Relaxed point defects in Hf3SiN (Cmcm)

Each is one defect in a periodic cell, named by the atoms that it adds and removes. Nearby atoms may have rearranged, and its site needn't be the most stable one. Unless it was free, the lattice is the bulk crystal's, which may come from another functional.

One Hf vacancy (Hf35N12Si12), relaxed in r2SCAN:
59
Lattice="-10.2144 0 0 5.1072 5.4915 8.4602 0 21.9662 16.9203" pbc="T T T"
Si -5.107 2.691 2.103
Hf -6.829 4.017 3.748
Hf -3.386 4.017 3.748
Hf 0 4.042 3.845
N -8.513 5.483 4.237
N -1.701 5.483 4.237
Hf -5.107 4.887 6.335
Hf -1.714 4.863 6.354
Hf 1.714 4.863 6.354
Hf -6.817 6.939 7.992
Hf -3.397 6.939 7.992
Hf 0 6.952 8.012
N -5.107 5.523 8.472
N -1.712 5.518 8.475
N 1.712 5.518 8.475
Hf -1.703 9.543 8.905
Hf 1.703 9.543 8.905
Hf -6.807 11.571 10.527
Hf -3.407 11.571 10.527
Si -3.484 8.224 10.553
Si 3.484 8.224 10.553
Hf 0 11.615 10.567
Si -5.107 13.647 10.555
Si -8.495 13.668 10.56
Si -1.72 13.668 10.56
Hf -6.819 15.004 12.236
Hf -3.396 15.004 12.236
Hf 0 15.001 12.226
N 0 10.96 12.669
N -8.516 16.459 12.708
N -5.107 16.465 12.694
N -1.698 16.459 12.708
Hf -5.107 12.434 13.124
Hf -1.716 12.418 13.11
Hf 1.716 12.418 13.11
Si 0 13.71 14.733
Si -3.404 13.782 14.814
Si 3.404 13.782 14.814
Hf -5.107 15.832 14.799
Hf -1.691 15.815 14.837
Hf 1.691 15.815 14.837
Hf 0 17.83 16.486
Hf -6.785 17.968 16.453
Hf -3.429 17.968 16.453
N -5.107 16.486 16.907
N -1.815 16.539 16.879
N 1.815 16.539 16.879
Hf -5.107 20.525 17.388
Hf -1.695 20.519 17.368
Hf 1.695 20.519 17.368
Hf -6.825 22.62 19.053
Hf -3.389 22.62 19.053
Hf 0 22.564 19.061
Hf -5.107 23.396 21.625
Hf -1.706 23.419 21.615
Hf 1.706 23.419 21.615
Si 0 24.792 23.243
Si -3.422 24.771 23.266
Si 3.422 24.771 23.266

One N vacancy (Hf36N11Si12), relaxed in r2SCAN:
59
Lattice="-10.2144 0 0 5.1072 5.4915 8.4602 0 21.9662 16.9203" pbc="T T T"
N -6.764 0 0
N -3.45 0 0
Si -8.504 2.699 2.13
Si -5.107 2.71 2.122
Si -1.71 2.699 2.13
Hf -6.805 4.042 3.801
Hf -3.41 4.042 3.801
Hf 0 4.037 3.768
N -8.514 5.494 4.237
N -1.7 5.494 4.237
N -5.107 5.486 4.276
Hf -1.691 4.855 6.344
Hf 1.691 4.855 6.344
Hf -5.107 4.876 6.413
Si -5.107 8.233 6.392
Hf -6.912 6.973 8.016
Hf -3.303 6.973 8.016
Hf 0 6.953 7.997
N -6.806 10.983 8.46
N -3.408 10.983 8.46
N 0 10.983 8.46
Hf -5.107 9.509 8.918
Hf -1.709 9.52 8.906
Hf 1.709 9.52 8.906
Hf -6.796 11.623 10.577
Hf -3.419 11.623 10.577
Hf 0 11.59 10.584
Si -8.523 13.654 10.583
Si -1.691 13.654 10.583
Hf -6.815 15.009 12.239
Hf -3.399 15.009 12.239
Hf 0 15.011 12.238
Hf -5.107 12.446 13.143
Hf -1.708 12.449 13.142
Hf 1.708 12.449 13.142
Si -3.416 13.804 14.797
Si 3.416 13.804 14.797
Hf -1.689 15.834 14.804
Hf 1.689 15.834 14.804
Hf -5.107 15.867 14.796
Hf -6.816 17.938 16.475
Hf -3.398 17.938 16.475
Hf 0 17.949 16.463
Hf -5.107 20.505 17.384
Hf -1.804 20.485 17.365
Hf 1.804 20.485 17.365
Si 0 19.225 18.988
Hf -6.798 22.603 19.036
Hf -3.416 22.603 19.036
Hf 0 22.582 18.968
N -3.407 21.963 21.144
N 0 21.972 21.105
N 3.407 21.963 21.144
Hf -5.107 23.421 21.612
Hf -1.697 23.416 21.58
Hf 1.697 23.416 21.58
Si 0 24.748 23.258
Si -3.397 24.759 23.251
Si 3.397 24.759 23.251
